Relaxed structures from a DFT study of these cases:
- the reaction Zr(py)* + pyridine(g) → Zr(py)2* (py = pyridine) at a top Zr atom (originally bonded to already come out onto the surface, 6.4 Å from its site, and has 6 F) on fluorinated monoclinic ZrO2(-111), with 18.0 F per nm²
- the reaction Zr(py)2* + 4 F* → Zr vacancy + ZrF4(py)2(g) (py = pyridine) at a top Zr atom (originally bonded to already come out onto the surface, 6.4 Å from its site, and has 6 F) on fluorinated monoclinic ZrO2(-111), with 18.0 F per nm²
- the reaction Zr* + 4 F* → Zr vacancy + ZrF4(g) at a top Zr atom (originally bonded to already come out onto the surface, 6.4 Å from its site, and has 6 F) on fluorinated monoclinic ZrO2(-111), with 18.0 F per nm²
- the reaction Zr* + 4 F* + 2 pyridine(g) → Zr vacancy + ZrF4(py)2(g) (py = pyridine) at a top Zr atom (originally bonded to already come out onto the surface, 6.4 Å from its site, and has 6 F) on fluorinated monoclinic ZrO2(-111), with 18.0 F per nm²
- a top Zr atom (originally bonded to already come out onto the surface, 6.4 Å from its site, and has 6 F) carrying 1 py (py = pyridine) on fluorinated monoclinic ZrO2(-111), with 18.0 F per nm²
- a top Zr atom (originally bonded to already come out onto the surface, 6.4 Å from its site, and has 6 F) carrying 2 py (py = pyridine) on fluorinated monoclinic ZrO2(-111), with 18.0 F per nm²

They can include metastable forms and reference structures, such as a clean host or a free molecule. Learned potentials proposed many of the starting structures, and made any amorphous part.

A slab (C10F48H10N2O48Zr36), relaxed in r2SCAN+rVV10 with the first 48 atoms held:
154
Lattice="11.9703 0 0 -4.9808 11.1149 0 0 0 30" pbc="T T F"
F 9.416 1.998 6.005
F 3.769 5.708 6.004
F -1.879 9.416 6
F 6.556 1.361 6.582
F 0.907 5.067 6.582
F 7.224 8.771 6.582
F 2.499 2.951 6.812
F 8.819 6.657 6.812
F 3.168 10.36 6.813
F -0.054 2.424 6.918
F 6.268 6.127 6.92
F 0.618 9.832 6.919
F 1.662 0.015 7.116
F 7.983 3.722 7.116
F 2.332 7.427 7.116
F 10.669 0.321 7.457
F 5.018 4.027 7.457
F -0.633 7.733 7.457
Zr 9.733 2.516 7.792
Zr 4.082 6.221 7.793
Zr -1.568 9.925 7.79
O 4.276 0.652 7.855
O -1.375 4.358 7.854
O 4.945 8.062 7.856
Zr 6.382 0.217 8.083
Zr 0.73 3.923 8.081
Zr 7.05 7.628 8.082
Zr 3.832 2.529 8.253
Zr -1.818 6.235 8.253
Zr 4.502 9.94 8.254
F 8.421 0.907 8.529
F 2.77 4.612 8.528
F -2.88 8.319 8.529
Zr 0.496 0.382 8.725
Zr 6.815 4.087 8.724
Zr 1.165 7.793 8.724
F 1.828 2.098 8.913
F 8.149 5.802 8.914
F 2.499 9.507 8.915
O 5.924 2.207 8.965
O 0.273 5.912 8.964
O 6.593 9.617 8.966
O -0.662 2.122 9.224
O 5.658 5.827 9.225
O 0.008 9.533 9.225
O 8.57 3.279 9.473
O 2.92 6.984 9.473
O -2.73 10.69 9.473
O 3.859 2.987 10.199
O -1.796 6.65 10.207
O 4.523 10.376 10.196
O 6.653 0.243 10.508
O 7.336 7.653 10.518
O 1.017 3.956 10.562
O 0.228 0.277 10.842
O 6.545 4.008 10.846
O 0.904 7.705 10.846
Zr 6.238 9.433 11.131
Zr 5.533 2.035 11.152
Zr -0.091 5.729 11.163
O 4.241 0.451 11.272
Zr -0.273 2.356 11.348
Zr 6.045 6.085 11.343
O 4.913 7.889 11.286
Zr 0.38 9.784 11.33
O -1.396 4.162 11.374
O 9.682 1.744 11.539
Zr 8.606 3.56 11.535
Zr 2.97 7.254 11.534
Zr -2.688 10.951 11.536
O 4.088 5.451 11.589
O -1.572 9.144 11.577
Zr 8.426 0.176 11.712
Zr 2.814 3.852 11.781
Zr -2.843 7.556 11.764
O 1.829 1.896 12.005
O 2.436 9.341 12.045
O 8.096 5.619 12.054
O 7.292 1.962 12.36
O 1.698 5.686 12.404
O -3.985 9.346 12.393
O 4.471 2.846 12.725
O -1.137 6.634 12.701
O 5.171 10.369 12.683
O -0.306 2.3 13.354
O 6.09 6.483 13.404
O 0.44 10.164 13.418
O 2.599 0.016 13.667
O 8.727 3.732 13.697
O 3.302 7.547 13.658
O 8.094 0.055 13.925
O 2.366 3.653 13.923
O -3.221 7.363 13.904
Zr 1.394 1.811 14.11
Zr 2.15 9.271 14.135
F 6.327 3.882 14.167
Zr 7.765 5.529 14.178
F 0.817 7.565 14.206
F -4.788 11.076 14.272
F -0.009 5.148 14.505
Zr 7.861 2.137 14.551
F 6.21 8.835 14.616
Zr 5.121 10.832 14.646
Zr 1.993 5.712 14.66
Zr -3.541 9.331 14.657
F 5.716 1.443 14.797
Zr 4.392 3.364 14.784
O 4.058 5.321 14.813
Zr -1.223 6.905 14.752
O -1.489 8.92 14.931
Zr 4.881 7.142 15.119
Zr -0.76 10.814 15.134
O 9.631 1.493 15.413
F 3.241 1.733 15.391
F 3.919 9.33 15.443
F 9.381 5.579 15.555
F 6.591 5.974 15.788
F 1.144 9.853 15.798
F 0.433 1.961 15.975
F 2.712 7.158 15.976
F -2.868 10.725 16.026
F 7.491 3.02 16.206
F 1.889 4.618 16.244
F 8.09 8.332 16.263
F -0.227 6.854 16.43
F 6.082 10.78 16.486
F 4.869 3.359 16.64
F 4.437 0.079 16.997
F 5.095 7.593 16.966
Zr 10.85 1.655 17.403
F 9.705 3.13 17.815
N 8.959 0.478 18.197
H 5.005 9.793 18.204
H 7.778 2.169 18.297
N 0.391 3.196 18.329
H -0.908 4.795 18.337
C 7.788 1.098 18.437
H 1.838 1.715 18.351
C 4.046 10.261 18.373
C 1.642 2.761 18.559
C 0.104 4.484 18.558
C 2.942 9.503 18.721
C 6.651 0.407 18.81
H 3.047 8.429 18.788
F 11.592 0.684 18.873
C 1.728 10.141 18.93
H 5.726 0.946 18.953
C 2.638 3.592 19.029
C 1.048 5.374 19.04
H 3.637 3.204 19.167
H 0.767 6.408 19.188
H 0.834 9.576 19.164
C 2.336 4.925 19.277
H 3.104 5.602 19.632

A slab (C10F48H10N2O48Zr36), relaxed in r2SCAN+rVV10 with the first 48 atoms held:
154
Lattice="11.9703 0 0 -4.9808 11.1149 0 0 0 30" pbc="T T F"
F 9.416 1.998 6.005
F 3.769 5.708 6.004
F -1.879 9.416 6
F 6.556 1.361 6.582
F 0.907 5.067 6.582
F 7.224 8.771 6.582
F 2.499 2.951 6.812
F 8.819 6.657 6.812
F 3.168 10.36 6.813
F -0.054 2.424 6.918
F 6.268 6.127 6.92
F 0.618 9.832 6.919
F 1.662 0.015 7.116
F 7.983 3.722 7.116
F 2.332 7.427 7.116
F 10.669 0.321 7.457
F 5.018 4.027 7.457
F -0.633 7.733 7.457
Zr 9.733 2.516 7.792
Zr 4.082 6.221 7.793
Zr -1.568 9.925 7.79
O 4.276 0.652 7.855
O -1.375 4.358 7.854
O 4.945 8.062 7.856
Zr 6.382 0.217 8.083
Zr 0.73 3.923 8.081
Zr 7.05 7.628 8.082
Zr 3.832 2.529 8.253
Zr -1.818 6.235 8.253
Zr 4.502 9.94 8.254
F 8.421 0.907 8.529
F 2.77 4.612 8.528
F -2.88 8.319 8.529
Zr 0.496 0.382 8.725
Zr 6.815 4.087 8.724
Zr 1.165 7.793 8.724
F 1.828 2.098 8.913
F 8.149 5.802 8.914
F 2.499 9.507 8.915
O 5.924 2.207 8.965
O 0.273 5.912 8.964
O 6.593 9.617 8.966
O -0.662 2.122 9.224
O 5.658 5.827 9.225
O 0.008 9.533 9.225
O 8.57 3.279 9.473
O 2.92 6.984 9.473
O -2.73 10.69 9.473
O 3.855 2.988 10.203
O -1.794 6.643 10.201
O 4.521 10.379 10.194
O 6.645 0.25 10.506
O 7.336 7.652 10.504
O 1.017 3.949 10.563
O 0.229 0.277 10.838
O 6.544 4.007 10.845
O 0.9 7.701 10.845
Zr -0.07 5.717 11.146
Zr 6.23 9.435 11.129
Zr 5.525 2.038 11.154
O 4.237 0.452 11.278
Zr 6.041 6.081 11.338
O 4.919 7.885 11.271
Zr 0.379 9.785 11.333
Zr -0.28 2.348 11.351
O -1.389 4.16 11.392
O 9.673 1.748 11.523
Zr 8.604 3.561 11.535
Zr 2.969 7.255 11.543
Zr -2.689 10.947 11.535
O 4.093 5.45 11.587
O -1.574 9.14 11.579
Zr 8.419 0.18 11.709
Zr -2.865 7.561 11.735
Zr 2.811 3.862 11.799
O 1.827 1.893 12.015
O 2.427 9.352 12.031
O 8.095 5.621 12.052
O 7.289 1.97 12.362
O 1.712 5.685 12.4
O -3.991 9.344 12.384
O 4.463 2.855 12.736
O -1.154 6.639 12.666
O 5.176 10.379 12.678
O -0.335 2.196 13.355
O 6.09 6.466 13.406
O 0.449 10.183 13.423
O 3.375 7.621 13.626
O 8.718 3.738 13.704
O -2.374 11.101 13.673
O 8.1 0.064 13.918
O 2.333 3.641 13.935
O -3.21 7.36 13.884
F 0.838 7.575 14.029
Zr 1.393 1.786 14.106
Zr 2.175 9.272 14.134
F 6.312 3.89 14.183
Zr 7.767 5.531 14.185
F -0.046 5.038 14.302
F -4.76 11.038 14.316
Zr 7.849 2.14 14.559
Zr -1.177 6.882 14.646
F 6.215 8.828 14.615
Zr 5.134 10.848 14.639
Zr -3.524 9.301 14.665
F 5.724 1.446 14.808
Zr 4.368 3.38 14.789
O 3.986 5.333 14.824
Zr 1.885 5.681 14.759
O -1.452 8.866 14.965
Zr 4.864 7.139 15.091
Zr -0.743 10.796 15.13
O 9.616 1.492 15.432
F 3.246 1.719 15.381
F 9.442 5.613 15.541
F 3.927 9.368 15.459
F 6.593 5.974 15.787
F 1.133 9.79 15.799
F 2.68 7.216 15.92
F 0.428 1.951 15.978
F -2.819 10.681 16.041
F 0.171 6.592 16.136
F 7.504 3.044 16.211
F 1.88 4.513 16.282
F 8.085 8.315 16.269
F 6.072 10.777 16.496
F 4.861 3.371 16.642
F 4.484 0.1 16.984
F 5.05 7.568 16.95
Zr 10.848 1.64 17.412
F 9.728 3.133 17.835
N 8.949 0.482 18.205
H 4.981 9.789 18.2
H 1.851 1.653 18.314
H 7.782 2.182 18.305
N 0.417 3.145 18.362
C 4.027 10.264 18.381
C 7.785 1.112 18.452
H -0.872 4.748 18.451
C 1.666 2.693 18.559
C 0.144 4.426 18.641
C 2.921 9.517 18.742
C 6.647 0.431 18.838
H 3.02 8.442 18.81
F 11.578 0.656 18.881
H 5.727 0.976 18.988
C 2.679 3.501 19.036
C 1.715 10.165 18.964
H 3.678 3.101 19.141
C 1.104 5.293 19.134
H 0.821 9.608 19.214
C 2.394 4.828 19.33
H 0.834 6.322 19.331
H 3.173 5.488 19.69

A slab (C10F48H10N2O48Zr36), relaxed in r2SCAN+rVV10 with the first 48 atoms held:
154
Lattice="11.9703 0 0 -4.9808 11.1149 0 0 0 30" pbc="T T F"
F 9.416 1.998 6.005
F 3.769 5.708 6.004
F -1.879 9.416 6
F 6.556 1.361 6.582
F 0.907 5.067 6.582
F 7.224 8.771 6.582
F 2.499 2.951 6.812
F 8.819 6.657 6.812
F 3.168 10.36 6.813
F -0.054 2.424 6.918
F 6.268 6.127 6.92
F 0.618 9.832 6.919
F 1.662 0.015 7.116
F 7.983 3.722 7.116
F 2.332 7.427 7.116
F 10.669 0.321 7.457
F 5.018 4.027 7.457
F -0.633 7.733 7.457
Zr 9.733 2.516 7.792
Zr 4.082 6.221 7.793
Zr -1.568 9.925 7.79
O 4.276 0.652 7.855
O -1.375 4.358 7.854
O 4.945 8.062 7.856
Zr 6.382 0.217 8.083
Zr 0.73 3.923 8.081
Zr 7.05 7.628 8.082
Zr 3.832 2.529 8.253
Zr -1.818 6.235 8.253
Zr 4.502 9.94 8.254
F 8.421 0.907 8.529
F 2.77 4.612 8.528
F -2.88 8.319 8.529
Zr 0.496 0.382 8.725
Zr 6.815 4.087 8.724
Zr 1.165 7.793 8.724
F 1.828 2.098 8.913
F 8.149 5.802 8.914
F 2.499 9.507 8.915
O 5.924 2.207 8.965
O 0.273 5.912 8.964
O 6.593 9.617 8.966
O -0.662 2.122 9.224
O 5.658 5.827 9.225
O 0.008 9.533 9.225
O 8.57 3.279 9.473
O 2.92 6.984 9.473
O -2.73 10.69 9.473
O 3.839 2.986 10.205
O -1.803 6.623 10.206
O 4.527 10.38 10.19
O 6.63 0.254 10.507
O 1.003 3.93 10.548
O 7.351 7.654 10.519
O 0.236 0.271 10.823
O 6.532 4.014 10.837
O 0.902 7.71 10.841
Zr -0.064 5.709 11.132
Zr 6.234 9.427 11.138
Zr 5.501 2.043 11.156
O 4.925 7.876 11.243
O 4.22 0.449 11.269
Zr -0.333 2.307 11.345
Zr 6.05 6.081 11.365
Zr 0.382 9.782 11.352
O 9.65 1.75 11.494
Zr 8.584 3.592 11.519
O -1.362 4.129 11.454
Zr 2.974 7.263 11.533
Zr -2.691 10.935 11.54
O 4.1 5.442 11.613
O -1.569 9.143 11.599
Zr 8.403 0.18 11.687
Zr 2.79 3.873 11.792
Zr -2.875 7.547 11.758
O 2.451 9.36 12.028
O 1.735 1.929 12.07
O 8.1 5.624 12.06
O 7.273 2.006 12.339
O 1.711 5.693 12.371
O -3.971 9.362 12.408
O -1.132 6.633 12.644
O 4.395 2.817 12.737
O 5.185 10.352 12.665
O -0.465 1.688 13.395
O 6.148 6.524 13.411
O 0.531 10.269 13.42
O 8.75 3.743 13.621
O 3.395 7.608 13.585
O 2.646 0.042 13.682
O 8.165 0.175 13.869
O 2.307 3.67 13.944
O -3.172 7.323 13.91
F 6.233 3.966 13.959
F 0.878 7.637 13.961
Zr 1.431 1.756 14.122
Zr 2.292 9.317 14.143
F 0.022 5.048 14.293
Zr 7.774 5.486 14.271
Zr 10.295 0.107 14.486
Zr 7.782 2.234 14.488
Zr -1.124 6.874 14.612
F 6.384 8.84 14.644
Zr 1.948 5.786 14.738
Zr -3.433 9.243 14.737
F -4.557 10.998 14.69
F 5.746 1.553 14.817
Zr 4.338 3.461 14.769
O 4.02 5.423 14.827
O -1.355 8.862 14.895
Zr 4.932 7.28 15.052
Zr -0.668 10.814 15.116
F 4.121 9.479 15.252
O 9.496 1.7 15.438
F 3.23 1.77 15.403
F -2.443 5.594 15.531
F 6.588 6.085 15.806
F 2.684 7.434 15.839
F 1.205 9.819 15.784
F 0.346 2.127 15.92
F 7.613 3.679 15.877
F 0.263 6.633 16.089
F -2.595 10.594 16.114
F 2 4.638 16.286
F 8.259 8.253 16.35
F 5.877 11.006 16.489
F 4.961 3.405 16.584
F 4.65 0.239 16.924
F 5.025 7.666 16.929
Zr 10.721 1.877 17.366
F 9.639 3.403 17.775
N 8.787 0.802 18.157
H 7.658 2.534 18.151
H 4.774 10.087 18.223
H 1.712 1.824 18.348
N 0.326 3.36 18.306
H -0.916 5.001 18.317
C 7.642 1.475 18.375
C 3.838 10.597 18.406
C 0.082 4.653 18.549
C 1.552 2.875 18.561
C 6.504 0.852 18.849
F 11.415 0.895 18.857
C 2.728 9.906 18.858
H 5.601 1.429 18.978
H 2.802 8.836 19.003
C 2.57 3.663 19.062
C 1.049 5.503 19.061
C 1.55 10.6 19.086
H 3.55 3.235 19.219
H 0.804 6.543 19.225
C 2.315 5.003 19.318
H 0.656 10.087 19.417
H 3.1 5.648 19.694

A slab (C10F48H10N2O48Zr36), relaxed in r2SCAN+rVV10 with the first 48 atoms held:
154
Lattice="11.9703 0 0 -4.9808 11.1149 0 0 0 30" pbc="T T F"
F 9.416 1.998 6.005
F 3.769 5.708 6.004
F -1.879 9.416 6
F 6.556 1.361 6.582
F 0.907 5.067 6.582
F 7.224 8.771 6.582
F 2.499 2.951 6.812
F 8.819 6.657 6.812
F 3.168 10.36 6.813
F -0.054 2.424 6.918
F 6.268 6.127 6.92
F 0.618 9.832 6.919
F 1.662 0.015 7.116
F 7.983 3.722 7.116
F 2.332 7.427 7.116
F 10.669 0.321 7.457
F 5.018 4.027 7.457
F -0.633 7.733 7.457
Zr 9.733 2.516 7.792
Zr 4.082 6.221 7.793
Zr -1.568 9.925 7.79
O 4.276 0.652 7.855
O -1.375 4.358 7.854
O 4.945 8.062 7.856
Zr 6.382 0.217 8.083
Zr 0.73 3.923 8.081
Zr 7.05 7.628 8.082
Zr 3.832 2.529 8.253
Zr -1.818 6.235 8.253
Zr 4.502 9.94 8.254
F 8.421 0.907 8.529
F 2.77 4.612 8.528
F -2.88 8.319 8.529
Zr 0.496 0.382 8.725
Zr 6.815 4.087 8.724
Zr 1.165 7.793 8.724
F 1.828 2.098 8.913
F 8.149 5.802 8.914
F 2.499 9.507 8.915
O 5.924 2.207 8.965
O 0.273 5.912 8.964
O 6.593 9.617 8.966
O -0.662 2.122 9.224
O 5.658 5.827 9.225
O 0.008 9.533 9.225
O 8.57 3.279 9.473
O 2.92 6.984 9.473
O -2.73 10.69 9.473
O 3.828 2.97 10.216
O -1.801 6.612 10.206
O 4.53 10.394 10.176
O 6.606 0.252 10.502
O 0.987 3.921 10.542
O 7.35 7.664 10.496
O 0.241 0.274 10.797
O 6.537 4.01 10.844
O 0.888 7.698 10.845
Zr -0.067 5.697 11.137
Zr 6.235 9.418 11.105
Zr 5.495 2.059 11.17
O 4.923 7.872 11.22
Zr -0.328 2.287 11.324
Zr 6.034 6.082 11.322
O 4.216 0.473 11.367
Zr 0.375 9.783 11.368
O 9.649 1.744 11.523
O -1.358 4.106 11.525
Zr 2.962 7.256 11.534
Zr -2.708 10.956 11.55
Zr 8.581 3.575 11.566
O 4.082 5.455 11.557
O -1.584 9.162 11.592
Zr 8.378 0.166 11.673
Zr -2.872 7.569 11.735
Zr 2.794 3.884 11.818
O 8.099 5.661 12.016
O 2.433 9.347 12.013
O 1.774 1.945 12.089
O 7.246 1.975 12.363
O 1.706 5.672 12.375
O -3.996 9.391 12.393
O -1.151 6.632 12.642
O 5.14 10.279 12.618
O 4.48 2.983 12.767
O -0.344 1.345 13.276
O 6.071 6.424 13.393
O 0.515 10.196 13.443
O 8.567 3.791 13.646
O 3.413 7.607 13.575
O 8.155 0.093 13.818
O -2.44 11.108 13.754
O -3.198 7.379 13.88
O 2.281 3.646 13.976
F 0.888 7.571 13.965
Zr 2.28 9.282 14.15
Zr 1.394 1.727 14.16
Zr 7.764 5.555 14.177
F -0.007 5.015 14.285
Zr 5.34 11.103 14.402
F 5.493 1.468 14.631
Zr 7.682 2.074 14.56
F 6.336 3.839 14.573
Zr -1.131 6.872 14.607
F 6.366 8.877 14.567
Zr -3.426 9.301 14.725
Zr 4.275 3.403 14.849
Zr 1.909 5.723 14.804
O 9.699 1.83 14.855
O 3.999 5.383 14.876
O -1.373 8.835 14.885
Zr 4.907 7.237 15.06
Zr -0.621 10.774 15.211
F -4.606 11.05 15.174
F 4.117 9.429 15.261
F 3.126 1.741 15.494
F -2.488 5.628 15.499
F 0.148 2.459 15.709
F 6.646 6.113 15.792
F 2.705 7.378 15.844
F 1.124 9.629 15.799
F 0.265 6.586 16.082
F 7.474 0.972 16.174
F -2.457 10.524 16.207
F 8.384 3.31 16.284
F 1.995 4.599 16.377
F 8.175 8.361 16.356
F 10.315 0.234 16.597
F 4.889 3.304 16.673
Zr 10.22 2.355 16.789
F 5.059 7.665 16.92
F 4.799 0.249 16.979
F -1.285 4.058 17.528
H 0.867 3.498 18.041
H 3.83 10.88 18.177
N -0.012 1.641 18.273
C 1.041 2.477 18.349
N 8.833 1.799 18.543
H 6.297 10.825 18.57
C 0.165 0.364 18.652
C 8.337 0.566 18.729
C 2.303 2.051 18.725
H 3.131 2.747 18.684
H 8.668 3.816 18.966
C 2.486 0.72 19.068
C -3.593 10.986 19.065
C 8.248 2.838 19.166
H 3.475 0.343 19.295
H -3.501 9.937 19.313
C 7.243 0.329 19.541
H 1.885 10.435 19.636
C 7.15 2.677 19.988
C 6.634 1.401 20.174
H 6.7 3.544 20.451
H 5.761 1.249 20.797

A slab (C10F48H10N2O48Zr36), relaxed in r2SCAN+rVV10 with the first 48 atoms held:
154
Lattice="11.9703 0 0 -4.9808 11.1149 0 0 0 30" pbc="T T F"
F 9.416 1.998 6.005
F 3.769 5.708 6.004
F -1.879 9.416 6
F 6.556 1.361 6.582
F 0.907 5.067 6.582
F 7.224 8.771 6.582
F 2.499 2.951 6.812
F 8.819 6.657 6.812
F 3.168 10.36 6.813
F -0.054 2.424 6.918
F 6.268 6.127 6.92
F 0.618 9.832 6.919
F 1.662 0.015 7.116
F 7.983 3.722 7.116
F 2.332 7.427 7.116
F 10.669 0.321 7.457
F 5.018 4.027 7.457
F -0.633 7.733 7.457
Zr 9.733 2.516 7.792
Zr 4.082 6.221 7.793
Zr -1.568 9.925 7.79
O 4.276 0.652 7.855
O -1.375 4.358 7.854
O 4.945 8.062 7.856
Zr 6.382 0.217 8.083
Zr 0.73 3.923 8.081
Zr 7.05 7.628 8.082
Zr 3.832 2.529 8.253
Zr -1.818 6.235 8.253
Zr 4.502 9.94 8.254
F 8.421 0.907 8.529
F 2.77 4.612 8.528
F -2.88 8.319 8.529
Zr 0.496 0.382 8.725
Zr 6.815 4.087 8.724
Zr 1.165 7.793 8.724
F 1.828 2.098 8.913
F 8.149 5.802 8.914
F 2.499 9.507 8.915
O 5.924 2.207 8.965
O 0.273 5.912 8.964
O 6.593 9.617 8.966
O -0.662 2.122 9.224
O 5.658 5.827 9.225
O 0.008 9.533 9.225
O 8.57 3.279 9.473
O 2.92 6.984 9.473
O -2.73 10.69 9.473
O 3.855 2.984 10.178
O -1.819 6.662 10.216
O 4.534 10.378 10.207
O 6.675 0.23 10.534
O 0.995 3.953 10.51
O 7.351 7.633 10.614
O 0.226 0.293 10.833
O 6.551 4.008 10.825
O 0.905 7.72 10.833
Zr 5.555 2.011 11.124
O 4.238 0.46 11.233
Zr -0.138 5.757 11.152
Zr 6.241 9.436 11.183
Zr -0.27 2.361 11.28
O -1.398 4.149 11.315
O 4.922 7.864 11.291
Zr 0.381 9.782 11.332
Zr 6.066 6.06 11.413
Zr 8.608 3.563 11.482
Zr 2.986 7.266 11.495
O 9.759 1.745 11.608
O -1.573 9.155 11.599
Zr -2.69 10.981 11.559
Zr 2.771 3.84 11.737
O 4.084 5.445 11.652
Zr 8.482 0.155 11.777
Zr -2.846 7.563 11.865
O 1.713 1.932 12.076
O 8.12 5.559 12.145
O 2.476 9.307 12.063
O 7.364 1.978 12.312
O 1.666 5.704 12.342
O -3.959 9.419 12.422
O 4.408 2.848 12.611
O -1.139 6.579 12.73
O 5.182 10.301 12.722
F -0.249 2.694 13.391
O 0.483 10.204 13.372
O 6.12 6.519 13.456
F 8.958 3.667 13.606
O 2.701 0.133 13.669
O 3.273 7.431 13.689
O 8.108 0.049 13.947
O 2.448 3.77 13.901
O 6.435 3.901 13.968
O -3.226 7.424 13.98
F 0.793 7.635 14.122
Zr 2.158 9.3 14.135
Zr 1.43 1.798 14.31
Zr 7.771 5.426 14.307
Zr 2.121 5.775 14.445
O 0.206 0.164 14.476
O 5.63 1.476 14.543
Zr 7.541 2.114 14.539
Zr 4.579 3.374 14.568
F 6.29 8.882 14.71
Zr -3.5 9.506 14.691
Zr -1.213 7.065 14.811
O -1.45 9.058 14.821
Zr 5.233 10.884 14.78
F 0.196 5.338 14.884
F 9.674 1.707 14.966
O 4.087 5.323 15.08
Zr 4.953 7.167 15.095
Zr -0.639 10.996 15.064
F 3.928 9.194 15.331
F 3.289 1.911 15.394
F -2.444 5.54 15.446
F 7.943 3.682 15.829
F 1.075 9.842 15.789
F 0.821 2.607 15.931
F 6.703 6.158 15.866
F 2.344 6.975 16.032
F -2.587 10.878 16.075
F 7.422 1.215 16.417
F -3.765 8.587 16.366
F 5.333 3.164 16.571
F -0.619 7.158 16.646
F 5.468 10.72 16.674
F 4.801 0.619 16.95
F 4.949 7.517 16.978
Zr 6.213 1.886 18.089
H 8.607 3.965 18.207
H 3.379 10.694 18.319
H 3.47 8.218 18.361
C 7.831 4.644 18.534
H 9.061 6.389 18.472
C 2.553 8.725 18.626
C 2.507 10.107 18.58
N 6.618 4.108 18.739
C 8.08 5.994 18.707
N 1.378 10.79 18.821
F 7.943 1.832 18.921
H 1.39 6.944 18.937
C 1.398 8.027 18.942
C 7.053 6.814 19.146
C 5.627 4.901 19.176
C 0.242 8.736 19.241
C 0.269 10.114 19.162
H 4.67 4.419 19.337
H 7.209 7.88 19.261
H -0.615 10.714 19.343
F 4.813 2.011 19.389
C 5.813 6.249 19.411
H -0.68 8.231 19.493
H 4.986 6.85 19.762

A slab (C10F48H10N2O48Zr36), relaxed in r2SCAN+rVV10 with the first 48 atoms held:
154
Lattice="11.9703 0 0 -4.9808 11.1149 0 0 0 30" pbc="T T F"
F 9.416 1.998 6.005
F 3.769 5.708 6.004
F -1.879 9.416 6
F 6.556 1.361 6.582
F 0.907 5.067 6.582
F 7.224 8.771 6.582
F 2.499 2.951 6.812
F 8.819 6.657 6.812
F 3.168 10.36 6.813
F -0.054 2.424 6.918
F 6.268 6.127 6.92
F 0.618 9.832 6.919
F 1.662 0.015 7.116
F 7.983 3.722 7.116
F 2.332 7.427 7.116
F 10.669 0.321 7.457
F 5.018 4.027 7.457
F -0.633 7.733 7.457
Zr 9.733 2.516 7.792
Zr 4.082 6.221 7.793
Zr -1.568 9.925 7.79
O 4.276 0.652 7.855
O -1.375 4.358 7.854
O 4.945 8.062 7.856
Zr 6.382 0.217 8.083
Zr 0.73 3.923 8.081
Zr 7.05 7.628 8.082
Zr 3.832 2.529 8.253
Zr -1.818 6.235 8.253
Zr 4.502 9.94 8.254
F 8.421 0.907 8.529
F 2.77 4.612 8.528
F -2.88 8.319 8.529
Zr 0.496 0.382 8.725
Zr 6.815 4.087 8.724
Zr 1.165 7.793 8.724
F 1.828 2.098 8.913
F 8.149 5.802 8.914
F 2.499 9.507 8.915
O 5.924 2.207 8.965
O 0.273 5.912 8.964
O 6.593 9.617 8.966
O -0.662 2.122 9.224
O 5.658 5.827 9.225
O 0.008 9.533 9.225
O 8.57 3.279 9.473
O 2.92 6.984 9.473
O -2.73 10.69 9.473
O 3.834 2.946 10.207
O -1.818 6.642 10.206
O 4.531 10.386 10.202
O 6.665 0.238 10.542
O 0.993 3.934 10.523
O 7.342 7.636 10.568
O 0.226 0.299 10.831
O 6.556 4.005 10.818
O 0.895 7.706 10.842
Zr 5.528 2.029 11.133
Zr -0.104 5.743 11.162
Zr 6.23 9.43 11.168
O 4.247 0.469 11.32
Zr -0.259 2.355 11.286
Zr 6.031 6.075 11.344
O 4.913 7.872 11.275
Zr 0.391 9.776 11.343
O -1.394 4.146 11.374
Zr 8.625 3.549 11.474
Zr 2.961 7.232 11.529
O 9.736 1.743 11.6
O 4.069 5.437 11.551
O -1.577 9.161 11.56
Zr -2.697 10.978 11.56
Zr 8.469 0.13 11.768
Zr 2.783 3.859 11.81
Zr -2.838 7.581 11.804
O 1.733 1.919 12.094
O 8.09 5.558 12.108
O 2.469 9.301 12.056
O 7.337 1.996 12.329
O 1.664 5.659 12.36
O -3.962 9.405 12.386
O 4.55 2.998 12.69
O -1.161 6.628 12.69
O 5.18 10.318 12.705
F -0.295 2.566 13.397
O 6.021 6.431 13.407
O 0.466 10.073 13.399
O 3.283 7.42 13.637
O 2.707 0.068 13.684
F 8.838 3.668 13.673
O 8.076 0.006 13.933
O 2.441 3.709 13.943
O -3.261 7.417 13.929
Zr 7.673 5.532 14.184
Zr 2.176 9.181 14.155
Zr 1.437 1.76 14.324
F 0.794 7.525 14.254
O 0.23 0.088 14.433
Zr 7.499 1.986 14.475
O 5.608 1.385 14.555
O 6.558 3.83 14.563
F 0 5.204 14.557
Zr 4.548 3.343 14.719
Zr 2.025 5.676 14.71
F 6.275 8.825 14.651
Zr -3.51 9.455 14.687
Zr -1.272 6.946 14.765
Zr 5.266 10.888 14.751
O -1.454 8.952 14.862
F 9.597 1.695 15.007
O 4.121 5.303 15.079
Zr -0.649 10.885 15.06
Zr 4.865 7.18 15.162
F 3.977 9.259 15.306
F 3.261 1.838 15.43
F 9.351 5.479 15.445
F 6.699 6.261 15.822
F 1.126 9.83 15.807
F 0.654 2.377 15.936
F 2.65 7.308 15.919
F -2.574 10.787 16.091
F 1.801 4.882 16.424
F -3.796 8.539 16.357
F 7.437 1.669 16.515
F -0.54 6.899 16.56
F 5.548 10.727 16.638
F 5.095 3.06 16.748
F 4.8 0.528 16.961
F 4.98 7.585 17.033
H 8.748 3.451 18.033
Zr 6.067 1.749 18.21
H -2.369 5.778 18.166
C 8.097 4.269 18.315
C 8.57 5.566 18.419
H 3.299 8.058 18.47
H 3.202 10.534 18.549
N 6.816 3.951 18.562
C 2.361 8.551 18.682
C 2.312 9.935 18.701
C 7.696 6.566 18.823
H 1.184 6.756 18.801
H 8.023 7.596 18.883
C 1.188 7.837 18.868
N 1.165 10.609 18.879
C 5.974 4.919 18.955
F 7.742 1.568 19.142
H 4.951 4.615 19.14
C 6.383 6.229 19.117
C 0.01 8.534 19.105
C 0.035 9.914 19.095
H -0.866 10.499 19.231
H -0.928 8.017 19.259
H 5.67 6.977 19.43
F 4.733 2.096 19.519
